Relaxed structures: RuAl(110) on ZrN(001) (rock salt structure)

The metal film is strained to fit the substrate, and the learned potential PET-MAD placed it. DFT then relaxed the substrate's upper half and the film's two nearest planes, with the rest of the film rigid.

The substrate's slab alone (24 N and 24 Zr atoms), relaxed in r2SCAN+rVV10:
48
Lattice="3.2365 6.4731 0 -6.4731 6.4731 0 0 0 26.9494" pbc="T T F"
N 0 -0.001 5.5
N -3.236 3.236 5.5
N 0 3.236 5.5
N -3.236 6.473 5.5
N 0 6.473 5.5
N -3.236 9.709 5.5
Zr -1.618 1.618 5.649
Zr -4.855 4.855 5.649
Zr -1.618 4.854 5.649
Zr 1.618 4.854 5.649
Zr -4.855 8.091 5.649
Zr -1.618 8.091 5.649
Zr 0 0 7.828
N -1.618 1.618 7.828
Zr -3.236 3.237 7.828
Zr 0 3.236 7.828
N -4.855 4.855 7.828
N -1.618 4.855 7.828
N 1.618 4.855 7.828
Zr -3.236 6.473 7.828
Zr 0 6.473 7.828
N -4.855 8.091 7.828
N -1.618 8.091 7.828
Zr -3.236 9.71 7.828
N -0.001 3.236 10.145
Zr -1.619 4.854 10.095
Zr 1.617 4.854 10.095
N -3.237 6.472 10.145
N -0.001 6.472 10.145
N 3.236 6.472 10.145
Zr -4.856 8.09 10.095
Zr -1.619 8.09 10.095
Zr 1.617 8.09 10.095
N -3.237 9.709 10.145
N -0.001 9.709 10.145
Zr -1.619 11.327 10.095
Zr -0.001 3.235 12.297
Zr -3.237 6.472 12.297
Zr -0.001 6.472 12.297
Zr 3.236 6.472 12.297
Zr -3.237 9.708 12.297
Zr -0.001 9.708 12.297
N -1.62 4.853 12.443
N 1.617 4.853 12.443
N -4.856 8.09 12.443
N -1.62 8.09 12.443
N 1.617 8.09 12.443
N -1.62 11.326 12.443

The strained film alone (20 Al and 20 Ru atoms), relaxed in r2SCAN+rVV10:
40
Lattice="3.2365 6.4731 0 -6.4731 6.4731 0 0 0 26.9494" pbc="T T F"
Al -0.4 2.057 14.747
Al -2.342 5.941 14.747
Al 0.247 7.236 14.747
Al -4.284 9.825 14.747
Al -1.695 11.12 14.747
Ru -2.666 3.352 14.758
Ru -0.077 4.646 14.758
Ru 2.513 5.941 14.758
Ru -4.608 7.236 14.758
Ru -2.019 8.53 14.758
Ru 0.894 2.704 16.852
Al -1.371 3.999 16.856
Ru -3.637 5.294 16.852
Al 1.218 5.293 16.856
Al -5.902 6.588 16.856
Ru -1.048 6.588 16.852
Al -3.313 7.883 16.856
Ru 1.542 7.883 16.852
Al -0.724 9.177 16.856
Ru -2.99 10.472 16.852
Al -0.4 2.057 18.945
Ru -2.666 3.352 18.945
Ru -0.077 4.646 18.945
Al -2.342 5.941 18.945
Ru 2.512 5.941 18.945
Ru -4.608 7.236 18.945
Al 0.247 7.236 18.945
Ru -2.019 8.53 18.945
Al -4.284 9.825 18.945
Al -1.695 11.12 18.945
Ru 0.894 2.704 21.05
Al -1.371 3.999 21.05
Ru -3.637 5.294 21.05
Al 1.218 5.294 21.05
Al -5.903 6.588 21.05
Ru -1.048 6.588 21.05
Al -3.313 7.883 21.05
Ru 1.541 7.883 21.05
Al -0.724 9.178 21.05
Ru -2.99 10.472 21.05
